Relaxed point defects in Ni9Ge4Be2 (I-42m)

Each is one defect in a periodic cell, named by the atoms that it adds and removes. Nearby atoms may have rearranged, and its site needn't be the most stable one. Unless it was free, the lattice is the bulk crystal's, which may come from another functional.

One interstitial C atom (Be8CGe16Ni36), relaxed in r2SCAN with the lattice free:
61
Lattice="0.0353 -0.0354 8.7435 0.0607 -8.8759 17.5232 8.8759 -0.0607 17.5232" pbc="T T T"
Ni 0.029 -0.03 4.383
Ge 1.379 -1.38 5.667
Ni 0.692 -2.581 7.7
Ni 2.58 -0.693 7.7
Ni 0.079 -0.08 8.747
Ge 1.414 -1.415 10.036
Be 0.057 -4.46 10.964
Be 4.46 -0.058 10.964
Ni 0.743 -2.618 12.053
Ni 2.618 -0.744 12.053
Ge 3.078 -3.079 12.232
Be 0.07 -4.438 13.142
Be 4.437 -0.071 13.142
Ni 1.866 -3.744 14.249
Ni 3.743 -1.867 14.249
Ni 0.726 -6.285 14.264
Ni 6.284 -0.726 14.264
Ni 1.889 -5.139 16.4
Ni 5.138 -1.889 16.4
Ge 3.043 -3.044 16.641
Be 0.094 -4.454 17.516
Be 4.453 -0.095 17.516
Ge 3.112 -5.845 18.459
Ge 5.844 -3.112 18.459
Ni 0.781 -6.315 18.593
Ni 1.903 -3.791 18.633
Ni 3.791 -1.904 18.633
Ni 6.315 -0.782 18.593
Ni 4.476 -4.476 19.713
Ge 1.493 -7.497 20.715
Ge 7.497 -1.494 20.715
Ni 1.921 -5.171 20.766
Ni 5.171 -1.922 20.766
Ge 3.074 -5.869 22.796
Ge 5.868 -3.075 22.796
Ni 2.644 -8.205 22.993
Ni 8.204 -2.644 22.993
Ni 4.315 -4.315 23.961
Ge 5.741 -5.741 24.913
Ge 1.462 -7.511 25.035
Ge 7.511 -1.463 25.035
Ni 3.786 -7.084 25.193
Ni 7.083 -3.787 25.193
C 6.714 -6.714 26.35
Ni 2.693 -8.22 27.397
Ni 5.201 -7.126 27.391
Ni 7.125 -5.202 27.391
Ni 8.22 -2.693 27.397
Ni 3.853 -7.094 29.529
Ni 7.094 -3.854 29.529
Ni 6.34 -8.264 29.654
Ni 8.263 -6.341 29.654
Ge 5.905 -5.906 29.679
Ni 5.172 -7.098 31.711
Ni 7.098 -5.173 31.711
Ge 7.533 -7.533 31.885
Be 4.501 -8.927 32.845
Be 8.926 -4.502 32.845
Ni 6.346 -8.235 33.963
Ni 8.234 -6.347 33.963
Ge 7.775 -7.776 36.597
